Relaxed point defects in MgNa4Mo3O12 (Ia-3)

Each is one defect in a periodic cell, named by the atoms that it adds and removes. Nearby atoms may have rearranged, and its site needn't be the most stable one. Unless it was free, the lattice is the bulk crystal's, which may come from another functional.

One interstitial H atom (HMg4Mo12Na16O48, net moment 1 μB), relaxed in r2SCAN with the lattice free:
81
Lattice="-6.518 -6.4576 6.3639 6.4719 -6.5136 -6.4647 6.5194 -6.4109 6.4102" pbc="T T T"
Na 9.67 -9.682 -3.275
Mo 4.982 -6.507 -3.31
Na 3.229 -9.758 -3.221
O 3.888 -5.314 -2.637
O 6.056 -7.107 -2.011
Na 6.53 -9.679 -1.751
O 8.966 -10.339 -1.228
O 4.015 -9.102 -1.208
O 1.96 -6.968 -0.78
O 0.618 -10.98 -0.526
Mo 9.746 -11.41 -0.079
Mo 3.229 -8.016 -0.072
Mg 0.036 -6.47 -0.104
Na 3.249 -4.755 -0.059
Mg 6.426 -6.447 -0.042
Na 3.556 -11.209 0.143
O 0.694 -4.494 0.315
O 5.922 -10.987 0.411
O 7.123 -8.395 0.382
O 1.979 -13.372 0.522
O 8.504 -12.511 0.601
O 4.457 -6.904 0.569
O 2.541 -9.087 1.136
Mo -0.035 -3.252 1.374
Mo 6.538 -9.677 1.47
Na 0.095 -9.704 1.59
O -0.455 -12.329 1.785
O 6.024 -13.588 1.863
O 0.503 -7.079 1.867
O -1.289 -4.02 2.328
O 10.457 -14.143 2.394
O 3.859 -11.738 2.448
O 2.631 -5.239 2.443
O 7.784 -10.32 2.52
O 1.079 -2.565 2.543
O 5.339 -9.016 2.564
Na 1.675 -12.861 3.112
Mo 4.961 -12.925 3.135
Na 8.225 -12.877 3.118
Na -3.186 -9.619 3.068
Na -1.684 -6.49 3.213
Na 4.871 -6.478 3.209
Mo 1.558 -6.426 3.151
Na 3.284 -9.693 3.282
O 7.638 -15.433 3.69
O 1.17 -10.43 3.738
O -1.123 -8.889 3.744
O 5.226 -16.794 3.793
O 3.893 -14.107 3.869
O 2.627 -7.608 3.883
O -3.961 -5.215 4.211
O 6.048 -12.233 4.363
O 0.463 -5.784 4.418
Na 6.816 -9.329 4.608
Mo 6.472 -16.11 4.808
Mo 0.019 -9.671 4.822
H -4.536 -5.176 4.997
O -3.905 -9.01 5.137
O 3.691 -10.186 5.548
O 1.943 -12.531 5.704
O -1.904 -6.86 5.744
O 4.529 -5.968 5.704
O -0.727 -10.933 5.834
O 5.893 -14.843 5.913
O 0.7 -8.465 5.965
Na 3.304 -14.665 6.269
Na 3.336 -8.035 6.324
Mo -3.22 -7.922 6.331
Mg 0.07 -6.454 6.387
Mo 3.198 -11.562 6.515
O 5.916 -8.363 6.694
O 4.586 -12.611 6.86
O 3.986 -16.776 7.427
O -2.54 -9.007 7.529
O 2.452 -11.006 8.026
Na -0.227 -9.724 8.05
O 0.136 -12.22 8.243
O 2.705 -13.903 8.775
Mo 1.537 -12.7 9.306
O 0.508 -13.388 10.706
Mg 0.035 -12.864 12.652
